Relaxed point defects in In2CdGeN4 (Pmn21)

Each is one defect in a periodic cell, named by the atoms that it adds and removes. Nearby atoms may have rearranged, and its site needn't be the most stable one. Unless it was free, the lattice is the bulk crystal's, which may come from another functional.

N in place of one Ge atom (Cd8Ge7In16N33, charge -3), loosely relaxed in r2SCAN:
64
Lattice="6.9923 5.8775 -5.5824 6.9923 -5.8775 -5.5824 -6.9923 5.8775 -5.5824" pbc="T T T"
N 6.796 5.434 -14.342
In 8.651 4.199 -13.964
In 5.205 3.979 -13.945
N 6.996 1.154 -12.081
N 1.963 3.947 -11.867
N 3.513 0.718 -11.799
N 4.979 3.944 -11.797
N 8.954 4 -11.82
N 1.948 9.859 -11.811
N 10.539 0.771 -11.678
N 3.403 6.633 -11.725
In 5.204 1.895 -11.185
In 8.779 1.937 -11.203
Ge 3.461 4.847 -11.169
Cd 6.947 4.91 -11.203
In 1.814 1.909 -11.08
In 1.722 7.829 -11.126
Cd 0.015 10.898 -11.112
N 3.515 -1.157 -9.332
N 10.44 -1.168 -9.316
N 3.546 4.891 -9.304
N 5.526 1.952 -9.051
N 8.535 1.917 -9.049
N 1.808 2.013 -9.003
N -1.557 7.809 -9.021
N 1.485 7.956 -8.979
N 6.99 -0.751 -8.922
N 7.013 5.11 -8.943
N 0.045 5.191 -8.95
N -1.412 1.633 -8.81
In 8.699 -2.008 -8.442
In 5.261 -1.939 -8.385
Cd 10.437 0.907 -8.402
Cd 3.599 0.951 -8.424
Ge 7.016 1.049 -8.383
In -1.588 3.852 -8.394
In 1.79 4.004 -8.447
In 5.25 3.989 -8.392
In 8.752 3.955 -8.384
Cd 3.481 6.942 -8.376
Ge -0.006 6.972 -8.368
N -0.399 0.842 -8.208
N -0.2 1.005 -6.824
N 7.059 -4.703 -6.561
N 6.984 1.155 -6.513
N -1.948 3.929 -6.256
N 1.966 3.987 -6.28
N 5.043 -1.985 -6.225
N 5.056 3.992 -6.224
N 3.53 0.713 -6.124
In 1.686 1.854 -5.939
Ge 3.53 -1.079 -5.576
Cd 7.005 -0.954 -5.639
In -1.82 1.864 -5.65
In 5.217 1.93 -5.591
Ge -3.476 4.824 -5.618
Ge 3.49 4.83 -5.593
Cd 0.01 4.925 -5.618
In 5.339 -4.019 -5.478
N 3.586 -1.26 -3.71
N 1.505 1.86 -3.665
N -1.511 1.909 -3.507
Cd 3.458 0.903 -2.911
Ge 0.022 1.038 -2.853
